Relaxed structures: amorphous Ge30In12S58

A learned potential made each cell by melting and quenching, and DFT then relaxed it at 0 K.

A cell of the glass, with its volume free (Ge30In12S58), relaxed in r2SCAN+rVV10:
100
Lattice="13.5402 0 0 0 13.5402 0 0 0 13.5402" pbc="T T T"
Ge 7.087 9.521 0.196
S 5.001 10.153 0.337
S 2.664 4.56 0.487
S 13.029 5.863 0.775
Ge 11.147 7.117 0.954
S 7.208 7.487 1.246
S 12.048 9.149 1.34
S 8.761 10.513 1.387
S 9.256 0.716 1.459
S 12.537 12.328 1.668
S 9.276 4.077 1.816
Ge 5.041 6.813 1.773
In 0.836 8.137 1.876
S 4.362 1.758 2.031
Ge 7.457 2.438 2.043
Ge 3.618 3.79 2.325
Ge 8.239 12.473 2.315
S 6.119 12.871 2.679
S 10.073 7.062 2.903
S 5.39 4.965 3.124
Ge 3.467 10.821 3.295
S 1.904 0.124 3.352
S 12.411 2.024 3.396
Ge 13.222 13.513 3.372
Ge 4.124 8.317 3.497
S 1.19 10.165 3.516
S 2.246 6.964 3.617
Ge 11.12 9.095 3.646
S 1.863 3.688 3.812
In 10.126 1.315 3.928
S 9.701 12.265 4.05
In 9.102 4.877 4.295
S 8.023 2.497 4.481
S 7.135 9.893 4.514
S 12.772 7.586 4.592
Ge 2.197 1.72 4.845
In 5.465 13.219 5.063
Ge 1.316 8.544 5.321
S 12.792 12.306 5.263
S 7.627 6.429 5.473
S 4.322 1.837 5.556
Ge 8.472 11.247 5.647
S 11.38 4.61 5.658
S 4.576 7.742 5.667
In 3.578 5.041 5.814
S 4.009 11.244 5.777
Ge 5.594 9.627 6.133
S 10.675 1.202 6.625
Ge 11.655 6.869 6.555
S 0.945 1.843 6.724
S 7.377 12.895 6.726
Ge 12.792 0.373 6.79
S 9.946 10.089 6.773
In 8.883 7.767 7.086
Ge 10.72 3.332 7.434
S 8.508 3.513 7.675
S 13.503 6.216 7.757
Ge 5.295 3.784 7.967
S 13.284 9.755 8.03
S 6.56 9.208 8.093
S 3.011 4.019 8.52
Ge 1.109 11.684 8.492
Ge 3.635 0.398 8.826
S 12.685 12.99 8.784
Ge 0.564 7.95 9.021
In 6.861 11.574 8.986
S 5.714 1.688 9.162
S 11.938 3.524 9.214
S 9.453 6.817 9.348
Ge 8.319 4.934 9.387
S 2.68 7.793 9.485
S 6.135 5.208 9.731
In 10.518 10.006 9.683
S 8.96 12.467 9.794
S 4.553 11.832 9.851
Ge 3.104 5.535 10.299
S 2.192 1.235 10.456
Ge 10.737 1.882 10.501
S 1.479 11.132 10.819
S 0.957 4.954 11.13
S 12.821 8.082 11.059
S 8.915 3.682 11.225
In 6.502 2.712 11.277
S 7.767 9.977 11.655
Ge 1.388 13.22 11.817
S 11.43 11.477 11.925
Ge 8.946 12.045 12.125
In 4.999 12.104 12.292
Ge 0.524 6.662 12.393
Ge 13.428 10.153 12.381
S 11.807 2.287 12.492
S 9.967 7.027 12.657
S 6.352 0.617 12.837
In 12.53 0.016 12.991
Ge 4.203 6.031 13.011
S 6.015 4.235 13.231
S 2.089 8.042 13.218
Ge 4.054 1.697 13.271
In 8.266 5.373 13.443
S 2.954 12.994 13.485

A cell of the glass, with its volume free (Ge30In12S58), relaxed in r2SCAN+rVV10:
100
Lattice="13.4743 0 0 0 13.4743 0 0 0 13.4743" pbc="T T T"
Ge 2.648 8.349 0.112
S 8.928 10.454 0.088
Ge 5.203 13.279 0.264
S 8.174 4.082 0.517
Ge 0.858 5.298 0.454
S 9.302 7.276 0.528
Ge 6.818 10.805 0.699
Ge 10.106 12.259 0.653
S 3.079 0.314 0.75
Ge 7.789 1.66 1.301
Ge 12.012 8.763 1.34
S 6.07 8.808 1.409
S 4.715 5.527 1.534
In 10.475 5.239 1.609
In 1.809 11.593 1.565
In 11.906 1.455 2.109
Ge 6.587 4.541 2.106
S 6.416 12.562 2.054
Ge 7.877 7.775 2.184
S 0.605 9.321 2.294
S 0.998 2.835 2.692
S 11.95 6.94 2.897
S 3.628 10.496 2.928
S 9.995 12.401 2.883
S 6.391 2.558 2.985
Ge 10.685 10.228 3.066
S 0.225 12.728 3.193
S 10.302 3.569 3.43
S 7.558 6.049 3.513
S 8.769 9.052 3.853
S 3.521 0.503 4.043
Ge 1.352 1.018 3.975
Ge 0.885 4.805 4.107
Ge 3.605 11.828 4.649
In 0.546 9.619 4.749
Ge 11.912 4.224 4.91
In 10.669 7.578 4.962
S 5.17 4.495 5.118
S 11.541 10.006 5.23
S 4.702 8.12 5.279
S 5.565 11.807 5.724
S 7.886 1.966 5.943
S 11.962 2.089 6.013
Ge 5.403 2.275 6.078
Ge 0.842 1.941 6.164
S 1.612 3.992 6.179
S 0.888 7.609 6.227
S 2.059 11.08 6.161
S 10.765 5.643 6.427
Ge 5.162 6.216 6.45
Ge 6.486 9.314 6.519
S 9.044 12.12 6.474
In 3.004 8.741 7.236
Ge 8.271 0.479 7.486
S 7.057 6.829 7.517
S 2.111 0.825 7.583
Ge 4.606 12.222 7.878
In 8.286 4.215 7.996
S 9.629 9.03 7.988
S 3.642 6.318 8.14
S 5.13 3.261 8.223
Ge 10.087 11.246 8.236
S 12.298 11.759 8.227
Ge 11.069 2.818 8.272
Ge 12.996 8.08 8.265
S 5.093 9.73 8.473
S 6.558 13.272 8.803
Ge 2.797 2.706 8.876
S 9.753 1.029 9.062
S 13.313 5.86 9.213
S 12.951 2.067 9.413
S 1.521 8.978 9.465
In 5.554 7.261 9.64
Ge 12.719 13.344 9.782
Ge 6.155 2.026 10
Ge 9.39 9.126 10.228
S 9.279 11.385 10.305
S 3.913 1.12 10.388
Ge 1.842 6.69 10.441
S 1.278 12.612 10.438
S 9.645 4.886 10.488
S 6.052 4.934 10.896
In 11.678 6.113 11.087
S 7.491 8.324 11.098
Ge 0.444 10.474 11.212
S 11.209 8.559 11.31
S 4.196 7.707 11.873
In 8.077 5.95 12.028
Ge 11.932 0.017 12.096
In 2.097 1.32 12.101
S 2.103 4.063 12.205
S 0.715 7.322 12.543
S 5.574 11.472 12.456
In 4.278 5.267 12.597
S 2.283 10.527 12.747
S 9.845 0.565 12.812
S 6.138 1.65 13.035
S 13.256 1.552 13.002
S 12.109 4.712 13.196
S 12.145 11.638 13.42

A cell of the glass, with its volume free (Ge30In12S58), relaxed in r2SCAN+rVV10:
100
Lattice="13.4579 0 0 0 13.4579 0 0 0 13.4579" pbc="T T T"
S 6 7.851 0.134
S 0.994 11.166 0.524
Ge 12.35 4.452 0.553
S 9.537 7.074 0.617
S 10.278 3.741 0.788
Ge 3.141 2.568 1.129
S 6.749 4.802 1.386
In 7.054 2.227 1.693
S 3.092 8.043 1.702
Ge 1.778 13.002 1.784
S 8.98 0.712 1.858
S 5.741 11.863 1.855
S 12.355 1.001 2.004
S 10.924 10.918 2.005
Ge 0.779 2.222 2.429
Ge 10.518 2.187 2.445
S 0.068 4.503 2.417
In 13.218 9.968 2.388
Ge 7.444 10.112 2.486
S 4.838 1.669 2.704
Ge 3.731 11.867 2.938
Ge 3.83 9.421 3.239
S 12.808 7.719 3.328
S 4.516 5.362 3.475
In 9.858 7.894 3.613
Ge 6.839 5.618 3.676
S 5.949 9.042 4.085
S 8.011 11.782 4.127
S 7.498 3.257 4.323
S 0.81 11.331 4.274
In 10.424 11.354 4.489
S 1.193 1.705 4.641
S 10.63 5.205 4.597
Ge 9.782 3.059 4.704
S 2.842 8.499 5.048
In 5.523 1.194 5.073
S 4.094 12.439 5.102
Ge 0.119 13.267 5.124
S 11.356 0.059 5.223
Ge 3.63 6.304 5.239
In 0.345 7.467 5.604
In 6.177 11.093 5.741
S 1.755 5.4 5.927
S 11.462 9.66 6.002
S 4.463 3.03 6.358
Ge 10.383 5.851 6.708
S 7.059 0.044 6.762
S 5.169 6.702 6.781
S 8.715 7.337 6.861
Ge 9.979 2.027 7.098
S 0.996 12.939 7.181
S 12.331 2.488 7.277
S 12.288 6.609 7.506
Ge 10.021 9.006 7.565
S 1.278 9.193 7.564
S 8.594 10.748 7.559
Ge 6.072 4.167 7.714
In 3.656 8.317 7.966
S 5.057 10.544 7.967
S 9.692 4.268 8.121
Ge 3.039 2.426 8.186
Ge 12.941 0.594 8.31
Ge 6.196 0.529 8.8
S 11.124 12.844 8.803
S 4.036 0.469 9.106
Ge 6.994 10.576 9.129
S 7.184 2.425 9.316
Ge 11.849 4.03 9.264
S 4.252 4.222 9.347
Ge 11.408 8.527 9.605
Ge 0.359 9.162 9.605
S 0.571 1.176 10.155
S 7.172 12.503 10.231
S 3.843 7.535 10.282
S 7.239 8.723 10.311
S 0.563 11.236 10.422
S 10.596 2.599 10.687
Ge 11.923 11.932 10.676
S 10.755 6.696 10.767
S 10.443 10.247 10.885
Ge 2.236 4.02 11.075
Ge 1.895 8.048 11.155
In 5.744 3.508 11.346
S 0.787 6.058 11.293
S 7.653 5.192 11.423
Ge 12.338 1.633 11.553
S 4.628 10.743 11.947
Ge 6.567 9.563 12.295
Ge 12.297 6.521 12.492
S 11.727 13.164 12.527
S 6.615 1.476 12.691
S 3.739 4.396 12.732
S 0.184 2.98 12.824
S 8.074 10.954 13.086
In 5.115 12.993 13.123
S 12.629 8.587 13.221
In 2.669 9.474 13.203
S 2.814 0.515 13.285
Ge 7.588 6.249 13.33
In 10.148 9.454 13.442

A cell of the glass, with its volume free (Ge30In12S58), relaxed in r2SCAN+rVV10:
100
Lattice="13.5938 0 0 0 13.5938 0 0 0 13.5938" pbc="T T T"
Ge 5.807 6.623 0.728
Ge 0.089 9.094 0.844
S 4.073 5.161 1.209
Ge 6.525 10.851 1.219
In 10.336 8.581 1.513
S 1.33 10.999 1.468
S 4.64 9.632 1.565
S 6.207 13.023 1.616
Ge 13.528 3.47 1.701
S 13.269 5.755 1.69
Ge 9.996 3.643 1.838
In 2.247 6.541 1.88
S 8.234 2.249 2.058
In 1.799 0.625 2.294
Ge 9.301 12.411 2.288
In 13.094 12.766 2.307
In 5.093 2.642 2.413
S 11.743 2.374 2.504
S 8.123 10.293 2.675
S 9.822 5.604 2.776
S 1.76 3.071 2.869
S 11.295 11.139 2.929
Ge 2.773 10.557 3.317
Ge 7.082 7.135 3.54
S 3.341 12.867 3.746
S 5.971 4.923 3.907
Ge 13.301 6.469 3.898
Ge 5.782 12.595 3.939
S 1.648 7.444 4.081
Ge 8.217 1.581 4.21
S 11.664 7.909 4.346
S 5.271 8.441 4.341
S 9.356 13.342 4.519
S 6.087 1.29 4.77
S 12.753 4.608 5.036
In 10.437 5.822 5.32
In 11.685 10.45 5.39
S 0.272 11.51 5.473
S 8.996 3.244 5.608
Ge 7.22 4.651 5.678
S 3.053 4.462 5.819
S 8.049 6.738 5.826
Ge 4.928 7.945 6.435
S 9.652 9.941 6.602
S 1.203 1.62 6.652
Ge 3.524 1.257 6.812
S 2.929 8.94 6.772
In 0.887 4.235 6.977
Ge 4.423 5.611 7.133
S 3.026 12.494 7.293
S 0.358 6.969 7.41
S 6.45 11.46 7.459
In 0.308 13.006 7.467
S 6.14 4.218 7.562
S 11.274 13.367 7.706
S 10.509 6.37 7.862
Ge 6.123 9.284 8.135
Ge 10.607 2.104 8.481
Ge 2.202 7.722 8.467
S 12.569 9.872 8.547
S 8.207 1.286 8.588
Ge 10.321 8.989 8.611
Ge 4.599 11.863 8.717
Ge 12.457 6.055 8.854
S 13.161 3.995 9.061
S 3.499 6.035 9.141
S 7.595 8.076 9.226
Ge 3.856 1.557 9.476
S 4.66 9.884 9.733
Ge 11.622 13.038 9.892
S 0.237 12.614 10.062
S 8.687 4.443 10.243
Ge 7.611 2.483 10.308
S 1.838 8.931 10.284
In 7.601 12.516 10.3
Ge 13.224 8.971 10.438
S 5.379 3.107 10.476
S 4.632 13.237 10.48
S 2.03 2.343 10.615
S 11.28 1.458 10.721
S 10.301 11.517 10.795
S 12.331 6.98 10.889
In 7.102 8.521 11.627
In 0.328 0.724 12.056
S 7.775 1.327 12.194
S 4.907 7.508 12.265
S 13.219 10.252 12.324
Ge 8.675 5.047 12.41
S 9.022 7.21 12.63
S 7.152 10.804 12.668
Ge 5.723 2.308 12.816
Ge 2.705 2.804 12.882
Ge 3.692 9.535 12.914
Ge 11.063 11.201 12.995
S 0.248 3.236 13.079
S 10.381 3.877 13.246
S 2.492 0.466 13.434
S 6.738 4.544 13.391
S 1.906 7.973 13.475
S 12.057 13.267 13.508

A cell of the glass, with its volume free (Ge30In12S58), relaxed in r2SCAN+rVV10:
100
Lattice="13.4892 0 0 0 13.4892 0 0 0 13.4892" pbc="T T T"
S 12.962 11.72 0.076
S 2.242 0.767 0.181
S 7.268 3.881 0.187
In 6.878 6.543 0.158
S 9.928 10.515 0.29
In 12.743 0.599 0.894
S 10.059 0.603 1.029
Ge 6.522 11.285 1.026
S 3.988 11.364 1.051
S 1.2 6.661 1.452
S 5.74 0.919 1.569
Ge 1.586 4.197 1.558
Ge 3.72 0.031 1.809
S 10.825 7.392 1.827
Ge 4.172 4.283 2.356
Ge 3.103 8.026 2.481
Ge 12.743 8.84 2.524
S 7.208 6.528 2.558
Ge 6.793 4.248 2.699
S 13.371 1.936 2.8
In 8.274 9.223 2.768
Ge 11.99 5.547 2.98
S 0.866 11.75 3.199
In 1.832 0.603 3.636
S 3.697 6.122 3.71
S 5.583 9.452 3.732
S 11.138 10.256 3.792
In 5.886 1.069 4.059
S 3.893 2.705 4.231
S 10.042 4.89 4.262
S 12.693 7.32 4.376
S 8.116 11.674 4.572
Ge 12.688 11.663 4.588
S 8.134 1.656 4.75
S 2.488 8.721 4.836
S 11.478 0.028 5.023
S 0.671 4.172 4.978
S 4.579 12.673 4.996
Ge 6.065 11.086 5.185
Ge 4.709 7.891 5.354
S 8.702 8.391 5.362
In 1.414 6.531 5.517
Ge 11.926 3.469 5.659
Ge 8.992 6.223 5.71
S 6.931 5.407 5.894
Ge 10.938 8.953 6.017
S 1.549 0.655 6.168
Ge 9.17 13.096 6.217
In 2.53 3.059 6.434
S 0.162 10.804 6.409
Ge 12.818 1.216 6.669
In 7.478 3.131 6.654
S 3.372 5.506 7.064
S 5.991 10.044 7.222
S 10.121 10.851 7.354
S 5.277 2.518 7.739
S 9.653 2.579 7.679
Ge 11.813 5.006 7.74
S 10.064 6.458 7.681
S 0.109 6.6 7.975
Ge 12.183 11.357 7.978
S 3.718 12.975 8.219
S 2.595 9.606 8.358
Ge 4.408 10.911 8.544
S 12.281 0.006 8.583
Ge 1.858 5.346 8.684
S 1.444 3.208 8.822
S 7.357 13.104 8.871
Ge 5.383 0.71 9.016
Ge 9.511 3.599 9.636
S 12.656 9.877 9.646
S 7.656 4.843 9.728
S 11.554 4.42 9.947
Ge 1.327 10.247 10.093
S 8.736 10.155 10.343
S 2.81 6.473 10.39
S 5.109 10.637 10.641
Ge 7.086 11.658 10.568
S 1.514 12.42 10.6
S 4.96 1.275 11.106
S 8.985 1.936 11.071
In 6.543 3.192 11.238
Ge 12.541 12.675 11.275
Ge 1.719 1.861 11.502
Ge 4.022 4.823 11.689
S 12.347 7.508 11.818
S 12.851 1.506 11.971
S 2.098 9.351 12.003
S 8.996 7.121 12.178
In 1.188 6.914 12.449
Ge 8.611 9.398 12.445
S 1.92 4.109 12.586
Ge 9.801 12.605 12.581
S 7.338 12.706 12.554
In 1.942 11.755 13.054
Ge 10.996 6.552 13.234
S 6.503 9.249 13.156
S 4.421 6.376 13.294
In 9.553 2.785 13.367
S 11.436 4.395 13.456

A cell of the glass, with its volume free (Ge30In12S58), relaxed in r2SCAN+rVV10:
100
Lattice="13.4227 0 0 0 13.4227 0 0 0 13.4227" pbc="T T T"
In 12.123 2.211 0.021
S 9.288 6.776 0.021
S 9.639 2.661 0.059
S 2.632 4.942 0.4
Ge 4.472 2.437 0.731
S 6.675 10.163 0.654
In 11.436 7.832 1.107
S 10.629 10.18 1.11
S 6.661 3.153 1.238
S 0.893 8.776 1.265
S 1.346 1.443 1.415
S 5.549 6.325 1.497
S 5.181 0.266 1.626
In 4.496 11.237 1.592
In 2.977 7.211 1.658
S 12.351 3.987 1.817
Ge 7.534 1.044 1.956
In 1.483 3.863 2.477
In 6.357 8.408 2.554
S 4.012 9.225 2.98
Ge 6.151 4.618 3.205
S 9.104 5.108 3.191
Ge 10.038 10.389 3.212
S 2.046 12.015 3.242
S 9.032 12.32 3.216
Ge 10.57 3.251 3.288
Ge 1.025 0.563 3.408
S 4.059 3.502 3.412
S 12.003 7.255 3.433
S 1.814 6.1 3.641
S 8.555 8.682 3.937
S 12.211 0.415 3.992
Ge 4.815 0.744 4.115
Ge 10.001 6.823 4.196
S 7.082 1.47 4.331
S 5.703 11.706 4.293
S 11.773 10.135 4.669
S 1.55 2.191 4.839
S 5.233 6.78 4.912
S 12.018 4.002 5.102
S 1.406 9.081 5.119
Ge 3.412 5.197 5.159
Ge 7.764 12.711 5.208
Ge 2.242 11.091 5.346
Ge 12.106 12.124 5.562
Ge 12.932 1.909 6.028
Ge 4.605 11.243 6.315
S 10.096 6.82 6.434
S 0.714 12.351 6.509
S 0.345 6.624 6.583
S 8.85 3.415 6.79
Ge 10.639 4.671 6.778
Ge 6.123 6.732 7.042
S 10.692 13.158 6.961
S 4.671 13.376 7.078
Ge 1.709 8.395 7.317
S 8.853 9.965 7.278
S 5.541 3.34 7.364
In 6.367 9.413 7.64
S 1.897 3.498 8.039
Ge 7.369 4.662 8.187
Ge 0.49 5.229 8.233
S 4.187 6.559 8.333
S 12.986 9.604 8.27
Ge 9.425 11.794 8.292
Ge 3.982 4.354 8.544
S 7.8 13.34 8.51
S 11.876 4.331 8.645
Ge 3.103 0.1 8.772
S 2.838 11.154 9.202
Ge 0.669 11.083 9.525
S 13.317 13.191 9.538
S 1.249 6.49 9.957
S 10.239 7.367 10.021
S 6.16 10.629 10.064
S 10.466 1.472 10.173
In 12.614 8.05 10.304
S 10.394 11.238 10.267
Ge 6.764 12.73 10.369
S 7.376 2.782 10.539
S 4.758 0.289 10.688
S 4.008 3.999 10.768
S 6.997 7.507 10.831
Ge 11.513 13.084 10.888
S 13.326 2.959 11.384
Ge 5.366 2.36 11.63
S 0.117 10.138 11.584
Ge 8.854 1.61 11.715
Ge 10.407 5.537 11.685
Ge 8.93 8.548 11.737
In 1.665 0.781 11.786
In 1.025 5.009 12.022
In 5.595 9.142 12.056
S 3.337 8.078 12.299
S 7.922 13.057 12.283
In 6.863 5.261 12.508
S 12.461 6.576 12.561
Ge 1.906 9.669 12.965
S 2.976 11.57 13.045
S 12.237 13.124 12.973
